Relaxed surfaces of Li11Ti24N36 (Pmmm)

Miller indices refer to the conventional cell with roughly a = 8.9 Å, b = 4.1 Å, c = 18.2 Å. A slab's termination, or an adsorbate's site, needn't be the most stable one. Unless it was free, the lattice is the bulk crystal's, which may come from another functional.

A (102) slab (22 Li, 72 N and 48 Ti atoms), relaxed in r2SCAN:
142
Lattice="4.1097 0 0 0 25.5023 0 0 0 25.6587" pbc="T T F"
N 0 0.224 7.222
N 2.055 6.574 7.329
N 0 12.959 7.331
N 2.055 19.332 7.34
Li 2.055 4.342 7.506
Li 0 10.724 7.499
Li 2.055 17.111 7.5
Li 0 23.535 7.528
Ti 0 2.107 7.557
N 2.055 2.054 7.62
N 0 4.362 7.606
Ti 0 6.331 7.633
N 0 8.444 7.586
Ti 2.055 8.48 7.562
N 2.055 10.75 7.628
Ti 2.055 12.725 7.639
N 2.055 14.822 7.614
Ti 0 14.877 7.585
N 0 17.112 7.637
Ti 0 19.109 7.643
N 0 21.191 7.619
Ti 2.055 21.263 7.602
N 2.055 23.496 7.647
Ti 2.055 25.48 7.638
N 0 2.238 9.468
N 2.055 8.57 9.479
N 0 14.949 9.499
N 2.055 21.321 9.503
N 2.055 -0.002 9.6
Ti 2.055 2.067 9.648
Ti 0 4.254 9.571
N 0 6.37 9.575
Li 2.055 6.361 9.639
Ti 2.055 10.654 9.565
Li 0 12.749 9.646
N 2.055 12.738 9.598
Ti 0 17.049 9.579
N 0 19.105 9.602
Li 2.055 19.142 9.639
Ti 2.055 23.473 9.589
Ti 0 8.492 9.664
Ti 2.055 14.881 9.679
Ti 0 21.266 9.687
N 2.055 4.103 9.781
N 0 10.471 9.775
N 2.055 16.85 9.791
N 0 23.194 9.81
Li 0 2.037 11.742
N 2.055 2.073 11.745
N 0 4.335 11.655
N 0 8.465 11.735
N 2.055 10.719 11.661
Ti 2.055 12.701 11.749
N 0 17.101 11.673
N 2.055 23.491 11.666
Ti 2.055 25.496 11.717
Ti 2.055 4.17 11.769
Ti 0 6.328 11.752
Li 2.055 8.41 11.789
Ti 0 10.52 11.801
Li 0 14.814 11.786
N 2.055 14.841 11.755
Ti 2.055 16.93 11.801
Ti 0 19.102 11.769
N 0 21.206 11.77
Li 2.055 21.208 11.779
Ti 0 23.341 11.777
N 2.055 6.204 11.872
N 0 12.594 11.882
N 2.055 18.974 11.898
N 0 25.337 11.945
N 0 6.421 13.714
N 2.055 0.052 13.787
N 2.055 12.785 13.761
N 0 19.164 13.777
Ti 2.055 2.086 13.89
Li 0 4.219 13.917
N 2.055 4.183 13.914
Ti 2.055 6.262 13.941
Ti 0 8.418 13.882
N 0 10.552 13.888
Li 2.055 10.55 13.88
Ti 0 12.657 13.89
Ti 2.055 14.828 13.857
Li 0 16.944 13.873
N 2.055 16.917 13.904
Ti 2.055 19.057 13.91
Ti 0 21.238 13.858
N 0 23.294 13.923
Li 2.055 23.349 13.869
Ti 0 25.43 13.907
N 0 1.921 14.004
N 2.055 8.267 13.993
N 0 14.657 13.986
N 2.055 21.039 13.998
N 0 8.565 15.849
N 2.055 2.153 15.877
N 2.055 14.909 15.867
N 0 21.287 15.883
Ti 2.055 4.189 16.011
Ti 0 10.492 15.971
Li 2.055 12.617 16.02
Ti 2.055 16.877 15.979
Li 0 19.009 16.012
Ti 0 23.266 15.995
Li 2.055 25.398 16.02
Ti 0 2.002 16.088
N 2.055 6.258 16.059
Ti 2.055 8.286 16.069
N 0 12.654 16.056
Ti 0 14.71 16.079
N 2.055 19.02 16.06
Ti 2.055 21.105 16.093
N 0 25.388 16.083
N 0 4.018 16.191
N 2.055 10.437 16.155
N 0 16.81 16.159
N 2.055 23.188 16.179
N 2.055 4.202 18.039
Ti 2.055 6.279 18.021
N 2.055 8.262 18.012
N 0 10.567 18.04
Ti 0 12.65 18.016
N 0 14.646 18.022
N 2.055 16.937 18.045
Ti 2.055 19.034 18.02
N 2.055 21.008 18.031
Ti 0 25.428 18.026
N 0 1.894 18.053
Ti 0 4.149 18.102
Li 0 8.224 18.13
Ti 2.055 10.496 18.057
Ti 0 16.881 18.073
N 0 23.315 18.073
Ti 2.055 23.278 18.097
Li 2.055 1.914 18.153
Li 2.055 14.647 18.159
Li 0 21.034 18.16
N 2.055 12.427 18.319
N 0 18.799 18.328
N 2.055 25.184 18.33
N 0 6.032 18.437
